Relaxed structures from a DFT study of interstitial H in amorphous In-Zn oxide (In:Zn = 5:1)

They can include metastable forms and reference structures, such as a clean host or a free molecule. Learned potentials proposed many of the starting structures, and made any amorphous part.

A periodic cell (HIn60O102Zn12, charge -1), relaxed in HSE06:
175
Lattice="13.2354 0 0 0 13.2354 0 0 0 13.2354" pbc="T T T"
O 10.946 2.998 0.078
O 3.368 4.346 0.12
Zn 0.001 6.32 0.347
In 6.837 6.238 0.404
O 0.738 11.691 0.435
In 7.641 13.103 0.617
O 8.31 1.847 0.682
In 12.899 3.016 0.738
O 4.852 6.933 0.842
O 9.07 8.589 0.878
O 11.321 10.454 0.854
O 5.619 12.883 1.034
O 6.664 4.161 1.082
In 4.079 8.922 1.105
O 0.161 1.004 1.229
O 11.206 6.211 1.174
In 11.16 8.431 1.28
Zn 4.85 3.613 1.385
O 1.568 6.356 1.365
In 12.102 12.352 1.433
O 3.498 2.138 1.511
O 3.946 10.939 1.636
O 1.692 9.404 1.706
O 6.314 9.38 1.803
Zn 2.412 4.722 1.863
In 1.921 11.428 2.168
O 0.932 3.59 2.337
In 7.792 2.992 2.428
O 7.871 12.019 2.401
O 10.601 0.021 2.489
O 7.025 6.674 2.522
In 4.55 0.737 2.612
In 8.121 8.481 2.667
In 1.639 1.637 2.794
O 11.473 3.559 2.805
O 4.129 4.759 2.844
In 1.355 7.665 2.881
In 5.975 11.157 2.875
In 10.498 5.485 2.987
O 12.416 8.146 3.027
O 2.658 13.088 3.006
In 5.01 6.572 3.068
O 3.563 8.042 3.175
O 0.014 11.747 3.243
O 5.912 2.341 3.339
O 8.717 4.549 3.428
In 10.812 1.75 3.592
O 9.548 7.288 3.73
O 8.713 1.712 3.803
In 9.386 12.191 3.86
O 13.045 1.663 4.011
O 10.492 10.452 4.077
O 5.528 12.85 4.094
In 12.554 9.963 4.178
O 2.996 2.208 4.332
In 13.035 3.853 4.269
O 7.774 9.642 4.309
Zn 4.359 3.522 4.357
O 0.947 5.836 4.353
In 7.928 6.061 4.623
O 5.011 10.236 4.627
O 1.196 8.796 4.668
In 7.001 1.01 4.768
O 11.442 5.346 4.889
O 5.941 6.741 5.017
In 3.205 9.187 4.973
In 12.877 13.068 5.015
O 10.83 0.24 5.188
In 12.641 7.024 5.213
In 9.585 9.13 5.432
O 8.11 12.621 5.499
In 6.326 8.787 5.615
O 3.814 4.841 5.692
O 11.661 8.682 5.846
Zn 4.729 11.88 5.823
O 13.043 11.14 5.917
H 4.012 0.193 6.145
Zn 2.308 1.905 6.06
O 8.309 7.646 6.117
O 11.195 2.915 6.249
O 0.836 3.475 6.17
In 1.846 5.315 6.229
O 1.164 0.384 6.324
O 6.384 2.262 6.32
Zn 10.153 4.523 6.303
O 8.146 4.882 6.401
O 4.15 8.12 6.506
O 3.111 10.661 6.539
In 4.821 6.135 6.929
In 10.229 1.165 6.977
O 0.212 6.432 7.062
O 6.899 9.915 7.147
In 1.543 11.816 7.126
O 9.893 10.33 7.302
In 12.005 10.041 7.444
In 7.89 11.7 7.412
In 5.162 1.13 7.53
O 5.775 12.388 7.63
O 3.314 2.049 7.788
In 12.775 2.823 7.755
In 7.175 3.543 7.835
O 10.288 5.702 7.92
In 8.342 6.608 7.88
O 12.065 0.866 7.989
O 2.856 5.727 8.04
Zn 3.677 9.317 7.963
O 9.041 0.009 8.186
O 9.151 2.796 8.241
O 6.197 7.106 8.223
O 5.269 4.486 8.464
O 0.093 11.223 8.543
In 12.095 6.367 8.63
O 11.549 8.527 8.912
Zn 6.738 9.134 8.907
O 2.791 12.298 8.944
In 3.307 3.807 9.057
O 6.499 1.798 9.152
O 1.163 2.805 9.163
Zn 4.812 11.774 9.237
O 12.105 4.184 9.317
O 7.869 5.095 9.331
O 8.441 8.043 9.442
O 2.352 8.983 9.401
O 4.956 9.835 9.367
In 9.689 9.776 9.399
In 2.166 0.99 9.515
O 7.845 10.826 9.516
In 9.893 4.269 9.636
In 2.161 6.89 9.628
In 8.599 1.338 9.742
In 11.847 13.037 9.763
In 5.964 5.909 9.952
In 1.442 10.987 10.129
O 0.165 6.775 10.208
O 10.755 11.374 10.277
O 10.655 1.337 10.439
O 3.626 2.164 10.438
O 4.191 7.031 10.539
O 0.607 13.126 10.57
O 2.363 4.986 10.667
Zn 5.492 1.275 10.785
In 0.486 4.001 10.844
O 10.55 5.964 10.875
O 5.437 12.532 10.94
In 12.191 8.347 10.969
Zn 7.373 11.965 10.953
In 3.975 9.126 11.075
O 8.844 3.113 11.172
O 0.033 10.048 11.285
In 8.939 7.232 11.377
O 10.2 8.965 11.462
O 8.096 0.434 11.604
O 2.744 10.761 11.758
O 5.873 5.182 11.864
O 7.096 7.777 12.123
O 1.06 2.453 12.27
In 10.4 11.034 12.324
In 9.967 1.435 12.417
O 5.529 2.244 12.43
In 7.188 3.461 12.369
In 3.731 6.106 12.416
O 2.994 0.293 12.532
In 0.937 0.277 12.618
In 3.343 2.375 12.57
O 12.811 4.746 12.59
O 2.84 8.149 12.638
O 5.233 9.973 12.566
O 8.24 11.277 12.684
In 10.618 4.954 12.769
O 8.625 5.536 12.783
In 4.328 11.949 12.793
O 11.159 12.96 12.817
O 12.716 8.08 13.032
In 1.122 9.593 12.962
In 7.238 9.546 13.152

A periodic cell (HIn60O102Zn12, charge -1), relaxed in r2SCAN:
175
Lattice="13.2354 0 0 0 13.2354 0 0 0 13.2354" pbc="T T T"
O 10.946 2.969 0.139
O 3.316 4.258 0.145
In 6.786 6.204 0.397
Zn 13.23 6.308 0.351
O 0.728 11.646 0.358
O 8.291 1.889 0.646
In 7.623 13.129 0.582
In 12.915 2.999 0.8
O 4.807 6.88 0.846
O 9.028 8.486 0.79
O 11.244 10.454 0.842
O 6.607 4.141 1.11
In 4.029 8.876 1.098
O 5.593 12.879 1.088
O 11.208 6.21 1.181
O 0.172 0.964 1.299
O 1.579 6.29 1.342
In 11.137 8.432 1.301
Zn 4.804 3.52 1.362
In 12.109 12.311 1.458
O 3.422 2.05 1.562
O 1.751 9.342 1.647
O 3.94 10.923 1.629
O 6.301 9.349 1.748
Zn 2.383 4.65 1.901
In 1.906 11.408 2.106
O 10.525 0.016 2.393
In 7.785 2.993 2.431
O 7.85 12.006 2.35
O 0.95 3.501 2.451
O 7.006 6.647 2.552
In 8.087 8.483 2.609
In 4.499 0.734 2.733
In 5.928 11.189 2.746
O 11.502 3.535 2.817
In 1.582 1.495 2.905
O 4.107 4.676 2.853
In 1.342 7.638 2.853
In 10.514 5.484 2.99
O 12.422 8.152 3.048
In 4.974 6.502 3.07
O 0.063 11.677 3.101
O 3.536 7.988 3.152
O 2.665 12.94 3.238
O 5.901 2.332 3.395
In 10.831 1.698 3.537
O 8.741 4.535 3.452
O 9.544 7.322 3.73
O 8.709 1.703 3.8
In 9.351 12.169 3.816
O 10.535 10.478 4.001
O 13.047 1.603 4.22
In 12.608 10.073 4.165
O 5.508 12.824 4.202
In 13.022 3.86 4.311
O 0.983 5.864 4.324
O 7.844 9.677 4.264
O 3.087 2.063 4.391
Zn 4.382 3.482 4.382
O 5.114 10.113 4.494
In 7.904 6.062 4.596
O 1.198 8.856 4.674
In 7.004 1.022 4.793
In 3.224 9.263 4.827
H 2.856 12.024 4.811
O 11.462 5.411 4.889
O 5.9 6.728 5.045
O 10.67 0.301 5.208
In 12.687 7.101 5.162
In 9.652 9.09 5.301
O 8.028 12.542 5.455
In 6.405 8.762 5.558
O 3.022 11.398 5.58
In 12.692 0.186 5.731
O 3.823 4.805 5.698
O 11.705 8.765 5.833
Zn 5.226 11.629 5.807
O 13.019 11.33 5.924
Zn 2.304 2.031 6.094
O 8.282 7.73 6.122
O 11.205 3.011 6.23
O 0.86 3.51 6.183
In 1.866 5.372 6.22
Zn 10.175 4.635 6.276
O 6.48 2.304 6.371
O 8.164 4.959 6.407
O 4.042 8.231 6.463
O 1.263 0.563 6.87
In 10.007 1.364 6.914
In 4.817 6.143 6.925
O 0.24 6.499 7.034
O 6.571 10.127 7.048
In 1.582 11.763 7.083
O 9.824 10.336 7.257
In 11.967 10.082 7.441
In 7.995 11.664 7.365
O 5.566 12.517 7.519
In 5.315 1.289 7.722
O 3.426 2.09 7.727
O 11.952 0.863 7.774
In 12.743 2.896 7.769
In 7.203 3.671 7.871
O 10.292 5.761 7.919
In 8.353 6.678 7.884
O 8.899 0.124 8.132
O 2.878 5.752 8.05
Zn 3.79 9.028 8.11
O 6.159 7.203 8.196
O 9.156 2.889 8.256
O 5.296 4.541 8.486
O 0.056 11.271 8.519
In 12.121 6.415 8.588
Zn 6.726 9.192 8.831
O 2.815 12.144 8.828
O 11.53 8.544 8.898
O 1.176 2.86 9.116
In 3.334 3.817 9.101
In 2.125 0.953 9.232
Zn 4.787 11.775 9.203
O 6.55 1.932 9.308
O 12.088 4.217 9.332
O 7.894 5.198 9.379
O 8.388 8.103 9.442
O 2.323 8.98 9.361
O 4.963 9.842 9.389
In 9.682 9.777 9.399
O 7.812 10.866 9.421
In 11.877 13.03 9.646
In 9.916 4.349 9.678
In 2.138 6.876 9.661
In 8.627 1.393 9.775
In 5.987 6.005 10.005
In 1.418 10.968 10.112
O 0.15 6.73 10.23
O 10.688 11.438 10.205
O 10.722 1.358 10.368
O 3.572 2.065 10.394
O 0.636 13.135 10.45
O 4.181 7.043 10.517
O 2.38 4.973 10.72
Zn 5.426 1.264 10.831
In 0.472 3.991 10.862
O 10.581 6.058 10.927
Zn 7.393 11.978 10.918
O 5.447 12.528 10.904
In 12.13 8.275 10.993
In 3.977 9.11 11.108
O 8.897 3.132 11.191
O 13.202 10.023 11.236
In 8.912 7.252 11.419
O 10.163 9.008 11.445
O 8.163 0.422 11.617
O 2.727 10.735 11.736
O 5.819 5.127 11.871
O 6.997 7.734 12.047
O 0.995 2.417 12.283
In 10.435 11.068 12.274
In 10.047 1.413 12.4
In 7.181 3.412 12.393
In 3.669 6.031 12.415
O 5.482 2.196 12.494
In 0.813 0.249 12.554
O 2.909 0.234 12.588
In 3.26 2.295 12.575
O 12.795 4.726 12.617
O 2.798 8.091 12.596
O 5.218 9.989 12.565
O 8.242 11.269 12.629
O 11.355 12.977 12.731
In 10.598 4.93 12.795
O 8.589 5.505 12.786
In 4.301 11.951 12.793
In 1.093 9.566 12.917
O 12.697 8.07 13.05
In 7.229 9.528 13.086

A periodic cell (HIn60O102Zn12, charge -1), relaxed in HSE06:
175
Lattice="13.2354 0 0 0 13.2354 0 0 0 13.2354" pbc="T T T"
O 10.942 2.988 0.134
O 3.311 4.279 0.127
O 0.74 11.651 0.33
In 6.81 6.212 0.401
Zn 13.229 6.305 0.354
In 7.612 13.119 0.586
O 8.275 1.869 0.657
In 12.913 2.974 0.767
O 4.832 6.891 0.843
O 9.065 8.538 0.843
O 11.272 10.456 0.813
O 6.609 4.142 1.094
In 4.039 8.879 1.094
O 5.59 12.875 1.074
O 11.21 6.208 1.206
O 0.177 0.956 1.268
In 11.162 8.444 1.297
Zn 4.794 3.547 1.365
O 1.552 6.305 1.382
In 12.107 12.314 1.434
O 3.424 2.072 1.552
O 1.768 9.346 1.624
O 3.946 10.917 1.628
O 6.318 9.36 1.768
Zn 2.364 4.657 1.889
In 1.909 11.407 2.08
In 7.765 2.992 2.424
O 0.924 3.49 2.425
O 7.841 12.011 2.354
O 7.005 6.656 2.547
O 10.565 13.221 2.462
In 8.096 8.471 2.626
In 4.493 0.739 2.7
In 5.921 11.194 2.741
O 4.099 4.708 2.843
In 1.563 1.494 2.899
O 11.474 3.514 2.857
In 1.342 7.672 2.859
In 10.494 5.461 2.993
O 0.069 11.64 3.048
In 4.983 6.52 3.063
O 3.551 8 3.144
O 12.427 8.178 3.052
O 2.662 12.956 3.181
O 5.886 2.326 3.378
O 8.708 4.543 3.429
In 10.808 1.688 3.565
O 8.688 1.7 3.775
O 9.532 7.293 3.756
In 9.34 12.149 3.821
O 10.533 10.481 4.036
O 13.045 1.599 4.232
In 12.608 10.093 4.168
O 5.504 12.836 4.171
In 13.022 3.856 4.297
O 0.965 5.87 4.335
O 7.868 9.651 4.278
O 3.043 2.074 4.385
Zn 4.325 3.496 4.36
O 5.136 10.117 4.508
In 7.903 6.06 4.603
O 1.226 8.89 4.652
In 7.003 1.019 4.774
In 3.25 9.258 4.824
H 2.861 12.012 4.793
O 11.455 5.399 4.88
O 5.912 6.745 5.038
In 12.666 7.087 5.149
O 10.648 0.35 5.261
In 9.666 9.072 5.309
O 8.013 12.532 5.448
In 6.431 8.77 5.569
O 3.015 11.393 5.557
O 3.793 4.838 5.684
In 12.664 0.212 5.763
O 11.72 8.76 5.822
Zn 5.255 11.647 5.791
O 12.985 11.373 5.907
Zn 2.272 2.039 6.097
O 8.294 7.731 6.143
O 0.836 3.523 6.184
In 1.839 5.38 6.227
O 11.2 3.014 6.303
Zn 10.189 4.648 6.296
O 6.495 2.282 6.366
O 8.168 4.96 6.404
O 4.04 8.23 6.46
O 1.242 0.559 6.876
In 4.803 6.148 6.905
In 10.021 1.374 6.984
O 0.202 6.489 7.024
In 1.59 11.768 7.043
O 6.614 10.133 7.053
O 9.855 10.336 7.267
In 11.987 10.062 7.428
In 8.041 11.66 7.36
O 5.535 12.528 7.506
In 5.306 1.292 7.7
O 3.421 2.087 7.717
O 11.954 0.858 7.841
In 12.741 2.907 7.789
In 7.197 3.669 7.847
O 10.285 5.762 7.946
In 8.348 6.674 7.891
O 2.864 5.75 8.047
Zn 3.839 8.985 8.134
O 8.877 0.138 8.153
O 6.142 7.186 8.188
O 9.129 2.891 8.286
O 0.216 11.069 8.44
O 5.279 4.526 8.46
In 12.114 6.413 8.598
Zn 6.757 9.21 8.837
O 2.812 12.164 8.817
O 11.524 8.541 8.899
O 1.164 2.84 9.116
In 3.318 3.803 9.085
In 2.109 0.944 9.218
Zn 4.776 11.771 9.189
O 6.516 1.928 9.291
O 12.087 4.215 9.351
O 7.873 5.19 9.357
O 8.397 8.102 9.441
O 2.39 8.933 9.401
O 4.992 9.839 9.404
In 9.707 9.773 9.4
O 7.86 10.873 9.419
In 9.898 4.345 9.691
In 2.144 6.855 9.675
In 11.829 13.095 9.742
In 8.575 1.408 9.794
In 5.967 5.966 9.969
In 1.462 10.94 10.092
O 0.149 6.754 10.214
O 10.752 11.418 10.218
O 10.664 1.4 10.406
O 3.543 2.059 10.383
O 0.613 13.11 10.44
O 4.196 7.02 10.532
O 2.37 4.956 10.696
Zn 5.395 1.254 10.818
In 0.474 3.982 10.861
O 10.558 6.026 10.931
Zn 7.379 11.971 10.915
O 5.44 12.519 10.896
In 12.15 8.302 10.983
In 3.999 9.097 11.112
O 8.842 3.145 11.2
O 0.031 9.996 11.221
In 8.921 7.256 11.413
O 10.176 9.003 11.438
O 8.133 0.422 11.618
O 2.755 10.732 11.723
O 5.846 5.15 11.861
O 7.045 7.757 12.095
O 1.001 2.403 12.268
In 10.401 11.068 12.285
In 9.992 1.443 12.427
In 7.145 3.422 12.385
In 3.716 6.041 12.419
In 0.88 0.238 12.543
O 5.461 2.219 12.461
O 2.951 0.243 12.588
In 3.266 2.311 12.569
O 12.806 4.715 12.618
O 2.828 8.088 12.602
O 5.228 9.979 12.576
O 8.229 11.267 12.632
In 10.607 4.951 12.81
O 8.616 5.546 12.811
In 4.314 11.937 12.782
O 11.242 12.984 12.76
In 1.115 9.557 12.908
O 12.701 8.068 13.039
In 7.238 9.534 13.122
